Relaxed structures from a DFT study of an O vacancy near the interface of SiO2 on Si(001) (model 2)

They can include metastable forms and reference structures, such as a clean host or a free molecule. Learned potentials proposed many of the starting structures, and made any amorphous part.

A periodic cell (H12O167Si334, charge +2), relaxed in HSE06:
513
Lattice="12.1738 12.1738 0 -12.1738 12.1738 0 0.0833 -0.0539 29.9199" pbc="T T T"
H -0.076 8.173 0.075
H -0.08 20.323 0.067
Si -3.121 6.949 0.233
Si -3.128 19.121 0.252
Si -5.161 10.747 0.568
Si 7.026 10.744 0.562
Si 4.104 5.255 0.686
O -4.333 7.934 0.686
O 7.828 7.917 0.715
Si 4.106 17.428 0.686
Si -11.245 12.577 0.831
Si 0.926 12.575 0.84
O -3.578 5.575 0.948
O -3.571 17.734 0.954
Si -2.125 3.007 1.103
O 3.885 6.804 1.085
Si -1.026 7.751 1.118
Si -2.118 15.191 1.147
O 3.893 18.977 1.086
Si -1.028 19.923 1.12
Si 0.009 4.093 1.237
O -10.134 11.426 1.164
O 2.039 11.426 1.172
H -8.681 13.401 1.204
H 3.529 13.395 1.153
Si 4.914 13.928 1.24
Si 0.016 16.279 1.249
Si -1.271 11.638 1.286
Si 10.907 11.64 1.281
Si -7.295 13.929 1.269
O 2.985 9.101 1.905
O 2.986 21.274 1.905
Si -4.865 8.842 1.963
Si 7.306 8.847 1.976
Si -3.442 4.59 2.248
Si -6.033 12.228 2.238
Si 6.15 12.225 2.231
Si 1.128 2.334 2.307
Si 1.128 14.509 2.309
Si -3.441 16.772 2.273
Si 3.542 7.655 2.434
Si -7.439 15.941 2.39
Si 4.737 15.929 2.381
Si 3.544 19.829 2.433
Si -0.126 6.065 2.481
Si -1.184 9.651 2.489
Si -9.664 10.563 2.469
Si 2.512 10.562 2.474
Si -2.253 13.318 2.513
Si 9.92 13.324 2.497
Si -0.127 18.246 2.494
Si -1.182 21.827 2.486
Si -6.586 8.004 3.526
Si 5.583 8.008 3.532
Si 6.736 16.443 3.546
Si -3.147 9.188 3.637
Si 9.03 9.194 3.641
Si -7.824 11.494 3.631
Si 4.355 11.495 3.627
Si -5.44 16.447 3.558
Si 2.95 3.007 3.69
Si 1.793 6.675 3.713
Si -4.248 12.833 3.656
Si 7.931 12.835 3.65
Si 2.957 15.173 3.686
Si 1.797 18.85 3.716
Si -1.904 5.457 3.834
Si 0.636 10.219 3.843
Si -1.902 17.64 3.849
Si 0.636 22.394 3.842
Si -0.528 1.814 3.884
Si -0.524 13.985 3.891
Si -6.044 6.123 4.904
Si 6.127 6.127 4.91
Si -7.235 9.714 5.03
Si 4.938 9.719 5.034
Si -3.685 10.992 5.031
Si 8.492 10.998 5.033
Si -8.498 13.339 4.982
Si 3.68 13.336 4.982
Si -4.869 14.65 5.006
Si 7.307 14.652 4.999
Si 2.386 4.838 5.059
Si -2.538 7.35 5.053
Si 0.051 12.103 5.138
Si 2.392 17.006 5.053
Si -2.538 19.532 5.061
Si 0.048 24.28 5.136
Si -1.203 3.656 5.166
Si 1.221 8.425 5.178
Si -1.203 15.828 5.17
Si 1.224 20.601 5.178
Si 4.288 5.476 6.313
Si 4.292 17.646 6.31
Si -4.319 6.7 6.41
Si -0.674 7.883 6.437
Si -9.068 9.089 6.41
Si 3.103 9.09 6.41
Si -5.471 10.356 6.414
Si 6.705 10.362 6.416
Si -1.836 11.535 6.407
Si 10.338 11.541 6.411
Si -10.28 12.737 6.422
Si 1.898 12.731 6.421
Si -6.69 14 6.359
Si 5.488 14.002 6.355
Si -3.064 15.204 6.434
Si 9.11 15.209 6.429
Si -4.321 18.877 6.414
Si -0.672 20.06 6.437
Si 0.615 4.271 6.492
Si 0.621 16.439 6.488
Si 3.678 7.266 7.747
Si -6.079 12.18 7.742
Si 6.098 12.189 7.745
Si -7.295 15.83 7.718
Si 4.884 15.83 7.719
Si 3.683 19.438 7.745
Si 1.251 2.398 7.771
Si -3.673 4.873 7.767
Si -0.032 6.088 7.821
Si -4.894 8.525 7.771
Si 7.278 8.53 7.772
Si -1.234 9.724 7.78
Si -9.689 10.916 7.772
Si 2.485 10.915 7.775
Si -2.432 13.362 7.76
Si 9.741 13.372 7.761
Si 1.255 14.565 7.768
Si -3.675 17.046 7.767
Si -0.028 18.258 7.812
Si -1.234 21.9 7.779
Si -0.589 1.781 9.114
Si 3.066 3.035 9.116
Si 1.833 6.71 9.122
Si -6.707 7.908 9.132
Si 5.463 7.912 9.129
Si -3.061 9.114 9.12
Si 9.112 9.116 9.119
Si 0.625 10.324 9.11
Si -7.881 11.562 9.119
Si 4.293 11.569 9.118
Si -4.248 12.747 9.104
Si 7.926 12.765 9.11
Si -0.584 13.942 9.11
Si 3.07 15.204 9.113
Si -5.49 16.419 9.123
Si 6.689 16.423 9.126
Si -1.849 17.628 9.145
Si 1.835 18.88 9.113
Si 0.623 22.5 9.106
Si -1.855 5.46 9.155
Si -4.881 14.553 10.446
Si -1.221 15.765 10.446
Si 2.445 17.041 10.446
Si -1.225 3.602 10.462
Si 2.441 4.871 10.457
Si -6.072 6.095 10.479
Si 6.094 6.096 10.472
Si -2.445 7.316 10.486
Si 1.226 8.529 10.505
Si -7.301 9.746 10.486
Si 4.87 9.752 10.48
Si -3.639 10.937 10.484
Si 8.535 10.947 10.474
Si 0.026 12.124 10.501
Si -8.508 13.37 10.481
Si 3.671 13.372 10.489
Si 7.298 14.57 10.465
Si -2.439 19.484 10.475
Si 1.227 20.699 10.492
Si 0.019 24.303 10.49
Si 0.602 4.253 11.79
Si 4.269 5.481 11.818
Si -4.255 6.728 11.847
Si -9.133 9.172 11.85
Si -5.468 10.355 11.829
Si 6.702 10.369 11.812
Si -6.683 13.952 11.841
Si -3.047 15.114 11.783
Si 9.128 15.141 11.815
Si 0.605 16.417 11.772
Si 4.27 17.652 11.809
Si -4.252 18.885 11.827
Si -0.625 20.106 11.841
Si -0.628 7.931 11.852
Si 3.046 9.184 11.857
Si -1.796 11.485 11.861
Si 10.37 11.498 11.853
Si -10.322 12.73 11.851
Si 1.859 12.733 11.866
Si 5.491 13.97 11.854
Si 1.244 2.428 13.115
Si -3.65 4.836 13.094
Si -0.053 6.071 13.139
Si 3.675 7.339 13.142
Si 1.252 14.612 13.121
Si -7.258 15.816 13.145
Si -3.664 16.97 13.056
Si -0.051 18.235 13.111
Si 3.673 19.499 13.134
Si -4.819 8.592 13.213
Si 7.373 8.597 13.165
Si -6.138 12.115 13.234
Si 6.048 12.126 13.232
Si -2.447 13.296 13.182
Si 9.728 13.304 13.191
Si 4.908 15.832 13.164
Si -1.187 9.707 13.326
Si -9.761 10.93 13.312
Si 2.428 10.935 13.337
Si -1.183 21.896 13.304
Si -0.566 1.781 14.441
Si 1.786 6.753 14.4
Si 5.552 7.952 14.45
Si -0.568 13.96 14.429
Si -9.081 15.183 14.447
Si -1.9 17.566 14.429
Si 1.782 18.91 14.377
Si -1.886 5.419 14.495
Si -6.663 7.951 14.488
Si 3.079 15.218 14.478
Si -5.41 16.396 14.495
Si 6.754 16.45 14.503
Si -4.286 12.668 14.552
Si 7.884 12.689 14.563
Si -3.033 9.143 14.703
Si 9.142 9.145 14.662
Si -7.923 11.479 14.688
Si 4.274 11.523 14.706
Si 0.608 10.329 14.771
Si 0.602 22.515 14.759
Si 2.55 4.949 15.626
Si 2.529 17.153 15.679
Si -5.786 18.358 15.73
Si -1.183 3.573 15.785
Si -5.822 6.204 15.795
Si -4.743 14.57 15.824
Si 7.431 14.62 15.803
Si -1.194 15.757 15.765
Si -2.773 19.259 15.805
Si -2.767 7.105 15.903
Si -8.508 13.422 15.898
Si 3.674 13.467 15.936
Si -0.001 0.144 16.014
Si 1.143 8.35 16.043
Si 4.888 9.582 16.023
Si -0.015 12.306 15.989
Si 1.121 20.516 15.977
Si -7.372 9.564 16.06
Si -3.702 10.967 16.119
Si 8.526 10.979 16.105
O -4.311 6.654 16.427
O -4.302 18.819 16.398
Si 0.659 4.442 16.926
Si 4.257 6.018 16.895
Si 0.598 16.661 16.952
Si 4.211 18.229 16.989
Si -6.607 14.104 17.112
Si 5.581 14.228 17.127
Si -0.744 19.441 17.105
Si -0.684 7.234 17.244
Si 3.297 8.193 17.162
Si -2.073 12.416 17.197
Si 10.123 12.41 17.24
Si -2.8 14.737 17.167
Si 9.356 14.75 17.179
Si -10.339 13.086 17.335
Si 1.798 13.094 17.31
Si 3.174 20.39 17.267
Si -5.512 10.001 17.47
Si 6.723 10.069 17.481
O 0.006 5.803 17.593
O -0.077 18.028 17.588
O -6.86 15.522 17.864
O 5.351 15.598 17.968
H -9.974 11.959 18.226
H 2.167 11.995 18.24
O 6.056 13.151 18.242
O -6.244 13.058 18.295
Si 1.558 3.013 18.501
Si 1.481 15.168 18.486
O -1.055 20.188 18.508
O -3.073 3.349 18.633
Si 4.342 4.412 18.563
Si 4.275 16.599 18.642
O -2.986 15.462 18.656
O -0.884 7.799 18.788
O 3.319 8.43 18.839
O 2.968 20.663 18.881
O 2.979 3.668 19.036
O -2.158 10.044 19.015
Si -6.216 11.612 18.995
Si 6.063 11.737 18.969
O 2.936 15.743 18.953
O -3.521 7.811 19.214
Si -5.061 8.412 19.239
O 9.813 10.12 19.29
Si -1.678 11.566 19.321
Si 7.216 8.695 19.408
Si 10.471 11.603 19.404
O -6.077 7.156 19.452
Si -2.121 8.529 19.478
O -3.557 20.032 19.51
O -7.684 11.324 19.621
O 4.585 11.481 19.594
Si -2.068 20.744 19.597
O 0.585 2.961 19.799
O 5.792 7.666 19.843
O -0.112 11.588 19.8
O 0.604 15.049 19.843
O -6.974 17.072 19.881
O -0.133 23.792 19.852
O 4.853 17.089 20.072
Si 4.107 8.245 20.198
O -5.152 11.652 20.221
O 7.102 11.788 20.209
Si 8.924 15.423 20.24
Si -3.156 15.24 20.251
H -5.157 9.202 20.489
O -4.202 14.049 20.517
Si 2.87 20.465 20.485
H 7.125 9.513 20.625
O -2.55 12.024 20.608
O 9.673 12.294 20.634
O 7.934 14.211 20.602
Si 5.304 18.528 20.636
Si 5.417 6.19 20.761
O 2.334 11.743 20.834
O -9.874 12.168 20.803
O -1.8 2.978 20.897
O -1.747 14.815 20.91
O 1.357 20.061 20.891
O -3.905 4.544 20.974
Si -8.558 11.225 20.971
Si 3.826 11.156 20.968
Si -4.047 12.517 21.003
Si 8.156 12.679 21.04
O -3.742 16.54 21.038
O 3.976 19.387 21.008
O -1.324 20.652 21.008
O 3.974 6.891 21.093
O -1.812 8.57 21.115
O 3.899 9.518 21.119
Si 0.756 11.893 21.134
Si -0.234 2.76 21.156
O -8.991 9.694 21.203
Si -11.45 12.071 21.165
Si -0.169 14.783 21.217
O 0.15 1.304 21.723
O 0.336 13.325 21.745
Si -0.03 19.987 21.724
O -0.481 6.405 21.848
O -0.431 18.427 21.827
O -5.879 6.013 21.885
O -5.678 18.087 21.887
Si -0.876 7.882 22.143
O 0.467 10.715 22.204
O -7.655 11.668 22.225
O 0.174 3.868 22.264
O 4.587 11.705 22.256
O 0.119 15.884 22.347
Si -4.676 16.849 22.328
Si 7.321 16.985 22.282
O 0.601 23.136 22.299
H -4.218 12.374 22.449
H 7.957 12.471 22.474
O -5.522 15.537 22.746
O 6.571 15.62 22.74
Si -0.145 5.236 22.996
Si -0.129 17.347 22.976
O 0.08 20.761 23.151
O -0.379 8.649 23.406
O -3.939 5.252 23.56
Si -0.098 10.294 23.636
O -3.854 17.354 23.615
Si 0.027 22.333 23.558
O -7.196 13.719 23.701
O 4.973 13.751 23.744
O 1.191 17.871 23.715
O 1.122 5.823 23.753
O 10.693 10.7 23.803
Si -7.597 12.159 23.756
Si 4.61 12.19 23.797
O -1.521 10.984 23.856
O -1.404 5.319 23.974
Si -6.077 14.796 24.086
Si 6.111 14.834 24.085
O -1.304 17.39 24.068
O -9.049 11.914 24.419
O 3.14 11.904 24.413
Si -2.791 4.798 24.617
O -6.487 11.384 24.618
O -2.635 3.194 24.733
O 5.705 11.406 24.663
Si -2.701 16.948 24.692
O 0.969 10.48 24.809
O 8.194 10.641 24.786
O -3.998 10.657 24.817
O 7.338 14.049 24.806
O 0.968 22.617 24.848
O -4.883 14.05 24.889
O -2.639 15.341 24.852
O 3.217 5.278 25.028
O 5.604 6.357 24.952
O -5.849 8.876 24.973
O 6.306 8.885 24.963
Si 9.717 11.089 25.032
O -6.755 15.928 24.994
O 5.611 18.531 24.969
Si -2.514 11.159 25.135
O 5.483 15.923 25.079
O 3.241 17.397 25.062
Si 1.64 5.43 25.233
O 9.66 12.714 25.19
Si 1.657 17.564 25.217
Si -5.486 10.393 25.378
Si 6.723 10.39 25.378
O -2.59 12.742 25.425
Si 8.834 14.087 25.437
Si 4.729 5.105 25.492
Si -9.807 10.972 25.485
Si 2.379 10.977 25.488
Si 4.752 17.277 25.52
O 0.957 4 25.615
Si -3.412 14.126 25.568
O 0.988 16.145 25.658
Si -6.139 7.603 25.906
Si 6.034 7.602 25.89
O -8.868 9.725 25.9
O 3.275 9.698 25.883
O -2.995 5.488 26.063
O -2.953 17.676 26.111
O 1.238 6.645 26.217
O -1.861 10.153 26.215
O 10.29 10.197 26.244
O 1.249 18.801 26.181
O -9.272 14.681 26.515
O 2.902 14.586 26.606
O 7.363 7.253 26.732
O 0.438 1.58 26.848
Si 1.367 2.927 26.778
O -4.813 7.245 26.754
O 0.435 13.736 26.85
Si 1.379 15.077 26.815
O -7.338 7.914 26.936
O 4.824 7.898 26.917
O 2.096 11.746 26.863
O -10.065 11.773 26.858
O -5.549 10.549 26.999
O 6.668 10.53 27.002
O 8.78 14.38 27.018
O 4.74 5.127 27.101
O -3.526 14.455 27.133
O 4.757 17.333 27.13
H -8.581 14.753 27.179
H 3.624 14.817 27.198
Si -3.908 6.029 27.3
Si -8.463 9.002 27.299
Si 3.714 8.995 27.291
Si -3.906 18.22 27.306
O -0.174 8.515 27.523
O -0.171 20.683 27.497
Si 1.07 7.443 27.623
Si -1.073 9.878 27.598
Si 1.069 19.604 27.582
Si -1.06 22.054 27.586
Si -11.291 12.412 27.683
Si 0.876 12.405 27.69
O -0.204 11.219 27.849
O -4.879 17.003 27.765
O 7.312 16.976 27.775
O 2.409 8.303 27.939
O 2.404 20.465 27.919
O -0.183 23.39 27.857
O 1.163 3.721 28.149
O -6.725 15.078 28.107
O 5.424 15.085 28.096
O 1.155 15.854 28.192
Si -6.405 16.672 28.162
Si 5.778 16.671 28.175
O -7.779 10.046 28.343
O 4.411 10.049 28.309
O -6.696 12.465 28.309
O 5.491 12.457 28.283
Si -6.37 10.866 28.393
Si 5.827 10.861 28.38
O -3.031 6.59 28.54
O 9.283 12.325 28.52
O -2.914 12.353 28.547
Si 8.872 13.888 28.544
Si -3.349 13.909 28.629
O -3.053 18.786 28.559
O 0.901 18.447 28.718
O 0.906 6.286 28.753
O -2.207 9.809 28.765
O -2.175 21.965 28.777
Si -6.343 13.84 29.096
Si 5.853 13.838 29.056
O -10.906 12.904 29.177
O 1.265 12.886 29.183
Si 1.301 4.796 29.326
O 7.447 13.986 29.286
Si 1.3 16.974 29.325
O -2.315 2.65 29.412
O -4.757 13.965 29.41
O -2.338 14.842 29.463
Si -2.804 11.106 29.619
Si 9.388 11.093 29.606
O -6.706 17.299 29.607
O 5.486 17.288 29.626
O 2.862 4.744 29.794
O 2.866 16.931 29.785
